Relaxed structures: P42/mnm RuO2(110) on P-4m2 CdZnTe2(001) [zincblende (100)]

2 cells of RuO2(110) on 2 of CdZnTe2(001), with [1-10] along [110]; the film is strained by +0.7% and −0.9% in the plane and +0.0% along its normal. The learned potential PET-MAD placed the film on the substrate, for up to three pairs of terminations. DFT then relaxed up to 6 Å on each side of the interface, with the rest of the substrate held and the rest of the film rigid, and the same atoms of each slab alone.

The interface (8 Cd, 32 O, 16 Ru, 16 Te and 8 Zn atoms), relaxed in r2SCAN+rVV10:
80
Lattice="4.4305 4.4305 0 -4.4305 4.4305 0 0 0 50.4" pbc="T T F"
Zn 2.218 2.222 7.114
Te -2.206 4.206 7.116
Te 2.222 4.668 7.119
Cd -4.42 4.427 8.897
Cd 0.008 4.429 8.9
Te 0.008 2.212 10.641
Te -0.007 6.645 10.643
Zn -2.215 2.215 12.092
Zn 2.215 2.215 12.092
Te -2.215 4.431 13.555
Te 2.215 4.431 13.555
Cd 0 0 15.282
Cd 0 4.431 15.282
Te 0 2.215 17.01
Te 0 6.646 17.01
Zn -2.215 2.215 18.472
Zn 2.215 2.215 18.472
Te -2.215 4.431 19.935
Te 2.215 4.431 19.935
Cd 0 0 21.663
Cd 0 4.431 21.663
Te 0 2.215 23.39
Te 0 6.646 23.39
Zn -2.215 2.215 24.853
Zn 2.215 2.215 24.853
Te -2.108 4.416 26.316
Te 2.29 4.443 26.334
Cd 0.147 8.485 28.003
Cd 0.147 4.439 28.127
Te -0.415 2.04 29.502
Te -0.631 6.515 29.815
Zn -2.717 2.889 30.476
O -2.085 4.456 31.344
O 0.273 2.372 31.354
O 2.131 6.414 32.44
O -0.141 8.666 32.53
Ru -3.18 5.551 32.636
Ru 0.092 6.678 32.604
Ru -0.942 3.4 32.66
Ru 2.342 4.447 32.727
O 0.398 4.731 32.683
O -1.855 6.927 32.723
O 0.151 2.262 33.847
O -2.077 4.465 33.855
O 0.235 6.773 34.54
O 2.431 4.551 34.589
Ru 0.217 2.328 35.768
O -1.745 2.58 35.793
O -0.032 4.295 35.752
Ru -1.998 4.546 35.778
O -3.962 4.798 35.793
Ru 1.322 5.663 35.775
O -2.247 6.511 35.755
Ru -0.878 7.867 35.775
O 2.434 4.546 37.002
O 0.218 6.761 37.002
O 0.217 2.33 37.707
O -1.998 4.545 37.707
Ru -0.89 3.438 38.922
O 0.473 4.801 38.935
Ru -3.105 5.653 38.922
O 2.177 6.505 38.937
O -1.742 7.016 38.935
O -0.038 8.721 38.937
Ru 2.433 4.546 38.951
Ru 0.218 6.761 38.951
O 0.218 2.332 40.128
O -1.997 4.548 40.128
O 2.434 4.546 40.888
O 0.219 6.761 40.888
Ru 0.22 2.329 41.999
Ru -1.996 4.544 41.999
O -1.727 2.598 42.135
O -0.048 4.276 42.14
O -3.942 4.813 42.135
O -2.263 6.491 42.14
Ru 1.324 5.655 42.172
Ru -0.891 7.87 42.172
O 2.433 4.551 43.261
O 0.217 6.766 43.261

The strained slab of P42/mnm RuO2(110) alone (32 O and 16 Ru atoms), relaxed in r2SCAN+rVV10:
48
Lattice="4.4305 4.4305 0 -4.4305 4.4305 0 0 0 25.6" pbc="T T F"
O 0.223 2.319 6.902
O -1.992 4.534 6.902
Ru -0.885 3.426 7.974
O 0.49 4.8 8.041
Ru -3.1 5.642 7.974
O 2.172 6.482 8.042
O -1.725 7.015 8.041
O -0.043 8.697 8.042
Ru 2.439 4.533 8.178
Ru 0.224 6.748 8.178
O 0.222 2.317 9.273
O -1.993 4.533 9.272
O 2.438 4.533 10.036
O 0.223 6.748 10.036
Ru 0.223 2.318 11.2
O -1.739 2.571 11.212
O -0.031 4.279 11.213
Ru -1.993 4.533 11.2
O -3.954 4.786 11.212
Ru 1.331 5.64 11.242
O -2.246 6.495 11.213
Ru -0.885 7.856 11.242
O 2.438 4.532 12.449
O 0.223 6.748 12.449
O 0.222 2.317 13.153
O -1.993 4.532 13.153
Ru -0.885 3.424 14.368
Ru 2.438 4.532 14.397
O 0.478 4.787 14.381
Ru -3.1 5.639 14.368
O 2.182 6.492 14.383
Ru 0.222 6.747 14.397
O -1.737 7.003 14.381
O -0.033 8.707 14.383
O 0.223 2.319 15.574
O -1.992 4.534 15.574
O 2.439 4.532 16.334
O 0.224 6.747 16.334
Ru 0.224 2.315 17.445
Ru -1.991 4.53 17.445
O -1.722 2.584 17.581
O -0.043 4.262 17.586
O -3.937 4.8 17.581
Ru 1.329 5.642 17.618
O -2.259 6.478 17.586
Ru -0.886 7.857 17.618
O 2.437 4.537 18.708
O 0.222 6.752 18.708
